Relaxed point defects in PdSe2 (C2/c)

Each is one defect in a periodic cell, named by the atoms that it adds and removes. Nearby atoms may have rearranged, and its site needn't be the most stable one. Unless it was free, the lattice is the bulk crystal's, which may come from another functional.

One interstitial Ni atom (NiPd16Se32), relaxed in r2SCAN:
49
Lattice="3.8408 -8.3652 -5.5055 -3.8408 -8.3652 5.5055 -10.9517 0 0.003" pbc="T T T"
Se 0.946 -4.865 -3.051
Se -4.505 -11.144 -3.044
Se 0.929 -9.041 -3.047
Se -4.571 -6.947 -3.046
Pd -0.812 -7.297 -2.757
Pd -6.305 -5.161 -2.794
Pd -0.76 -11.367 -2.728
Pd -6.283 -9.43 -2.739
Se -7.97 -11.783 -2.463
Se -8.036 -7.693 -2.457
Se -2.568 -5.587 -2.462
Se -2.579 -9.715 -2.448
Se -6.64 -5.524 -0.378
Se -0.96 -16.07 -0.3
Se -6.462 -13.946 -0.305
Se -0.96 -11.842 -0.297
Se -6.421 -9.751 -0.279
Se -0.98 -7.693 -0.311
Se -0.978 -3.484 -0.298
Se -6.487 -1.35 -0.296
Pd -8.213 -15.695 0.002
Pd -2.718 -13.598 0.004
Pd -8.178 -11.472 0.004
Pd -2.724 -9.432 0.015
Pd -8.257 -7.356 -0.013
Pd -2.639 -5.297 0.005
Pd -8.182 -3.144 -0.001
Pd -2.707 -1.06 0.014
Se -4.497 -15.302 0.308
Se -9.948 -13.199 0.271
Se -4.484 -11.163 0.313
Se -9.976 -9.101 0.304
Se -4.443 -7.029 0.285
Se -9.978 -4.837 0.312
Se -4.532 -2.752 0.301
Se -9.959 -0.698 0.326
Ni -5.086 -5.052 1.244
Se -8.441 -7.013 2.442
Se -8.379 -11.141 2.463
Se -2.871 -9.1 2.474
Se -2.923 -4.881 2.46
Pd -4.662 -11.526 2.758
Pd -10.128 -9.399 2.759
Pd -4.641 -7.407 2.754
Pd -10.132 -5.209 2.756
Se -11.901 -11.809 3.016
Se -11.891 -7.687 3.049
Se -6.394 -9.78 3.059
Se -6.44 -5.657 3.052

One interstitial Ni atom (NiPd16Se32, charge +1, atomic moments summing to 0.9 μB), loosely relaxed in r2SCAN:
49
Lattice="3.8408 -8.3652 -5.5055 -3.8408 -8.3652 5.5055 -10.9517 0 0.003" pbc="T T T"
Se -4.493 -11.153 -3.06
Se 0.94 -9.013 -3.06
Se -4.565 -6.939 -3.053
Se 0.959 -4.866 -3.063
Pd -0.811 -7.286 -2.754
Pd -6.293 -5.158 -2.791
Pd -0.751 -11.379 -2.721
Pd -6.265 -9.43 -2.735
Se -7.969 -11.767 -2.456
Se -2.576 -9.721 -2.451
Se -8.029 -7.699 -2.456
Se -2.57 -5.582 -2.456
Se -6.616 -5.536 -0.373
Se -0.938 -16.093 -0.289
Se -6.471 -13.933 -0.31
Se -0.965 -11.836 -0.295
Se -6.428 -9.759 -0.282
Se -0.976 -7.683 -0.316
Se -0.994 -3.495 -0.31
Se -6.484 -1.357 -0.307
Pd -8.209 -15.693 0.001
Pd -2.729 -13.568 -0.001
Pd -8.188 -11.471 0.007
Pd -2.721 -9.419 0.009
Pd -8.254 -7.351 -0.015
Pd -2.7 -5.283 0.009
Pd -8.19 -3.144 -0.018
Pd -2.707 -1.043 0.011
Se -4.506 -15.281 0.313
Se -9.955 -13.202 0.277
Se -4.483 -11.15 0.303
Se -9.985 -9.08 0.287
Se -4.471 -7.049 0.283
Se -9.993 -4.838 0.302
Se -4.523 -2.715 0.31
Se -9.943 -0.71 0.33
Ni -5.104 -5.068 1.342
Se -8.487 -7.036 2.428
Se -8.38 -11.127 2.458
Se -2.848 -9.108 2.469
Se -2.898 -4.872 2.47
Pd -4.65 -11.526 2.744
Pd -10.126 -9.381 2.748
Pd -10.142 -5.203 2.747
Pd -4.638 -7.457 2.763
Se -11.886 -11.803 3.008
Se -11.892 -7.672 3.046
Se -6.378 -9.778 3.054
Se -6.441 -5.773 3.089

One interstitial Ni atom (NiPd16Se32, charge +3, atomic moments summing to 0.9 μB), loosely relaxed in r2SCAN:
49
Lattice="3.8408 -8.3652 -5.5055 -3.8408 -8.3652 5.5055 -10.9517 0 0.003" pbc="T T T"
Se -4.481 -11.18 -3.051
Se 0.947 -8.968 -3.08
Se -4.608 -6.932 -3.088
Se 0.952 -4.873 -3.081
Pd -0.816 -7.279 -2.751
Pd -6.303 -5.138 -2.801
Pd -0.735 -11.339 -2.735
Pd -6.243 -9.447 -2.723
Se -7.897 -11.71 -2.439
Se -2.573 -9.718 -2.442
Se -7.979 -7.691 -2.435
Se -2.589 -5.617 -2.422
Se -0.901 -16.143 -0.307
Se -6.468 -13.926 -0.306
Se -0.964 -11.846 -0.313
Se -6.416 -9.759 -0.261
Se -0.962 -7.679 -0.314
Se -6.639 -5.48 -0.345
Se -0.992 -3.522 -0.317
Se -6.491 -1.364 -0.306
Pd -8.202 -15.685 -0.014
Pd -2.723 -13.583 -0.009
Pd -8.188 -11.457 0.002
Pd -2.728 -9.397 0.01
Pd -8.255 -7.342 -0.007
Pd -2.713 -5.279 0.023
Pd -8.211 -3.163 -0.025
Pd -2.693 -1.049 0.009
Se -4.521 -15.275 0.313
Se -9.954 -13.185 0.257
Se -4.484 -11.14 0.31
Se -9.987 -9.072 0.283
Se -4.476 -7.046 0.296
Se -10.007 -4.862 0.301
Se -4.526 -2.69 0.301
Se -9.904 -0.731 0.322
Ni -5.108 -5.069 1.381
Se -8.432 -11.141 2.438
Se -8.515 -7.049 2.418
Se -2.897 -4.809 2.45
Se -2.822 -9.109 2.46
Pd -4.677 -11.569 2.738
Pd -10.139 -9.377 2.746
Pd -4.651 -7.513 2.754
Pd -10.126 -5.19 2.755
Se -11.904 -11.795 3.017
Se -11.886 -7.645 3.042
Se -6.388 -9.829 3.077
Se -6.449 -5.825 3.11
